Relaxed structures from a DFT study of the gas-phase oxidative addition Co(CO)2(NO) + H2O → CoH(OH)(CO)2(NO)

They can include metastable forms and fragments. Learned potentials proposed many of the starting structures.

A free molecule (2 C, 1 Co, 2 H, 1 N and 4 O atoms, singlet), relaxed in ωB97X-D3(BJ):
10
pbc="F F F"
Co 0.011 0.266 0.044
C 0.042 0.105 -1.748
O 0.122 0.103 -2.882
C -1.802 -0.232 0.481
O -2.867 -0.454 0.778
H 1.318 0.863 -0.288
N 0.876 -1.438 0.474
O 1.49 -2.136 -0.192
O -0.003 1.214 1.603
H 0.812 1.709 1.729

A free molecule (2 C, 1 Co, 2 H, 1 N and 4 O atoms, triplet), relaxed in ωB97X-D3(BJ):
10
pbc="F F F"
Co -0.042 0.271 -0.089
C -0.188 0.26 -1.894
O -0.224 0.36 -3.025
C -1.767 -0.369 0.484
O -2.78 -0.681 0.871
H 1.205 0.956 -0.499
N 1.08 -1.445 0.157
O 1.776 -2.053 0.83
O 0.073 1.082 1.545
H 0.867 1.619 1.619

The reactants' complex (2 C, 1 Co, 2 H, 1 N and 4 O atoms, singlet), relaxed in ωB97X-D3(BJ):
10
pbc="F F F"
Co -0.097 -0.33 -0.144
C -1.847 -0.287 0.438
O -2.938 -0.347 0.763
C -0.218 0.249 -1.892
O -0.311 0.519 -2.995
N 0.911 -1.664 0.253
O 1.569 -2.609 0.496
O 0.654 1.509 0.805
H 0.708 1.336 1.754
H 1.57 1.624 0.521
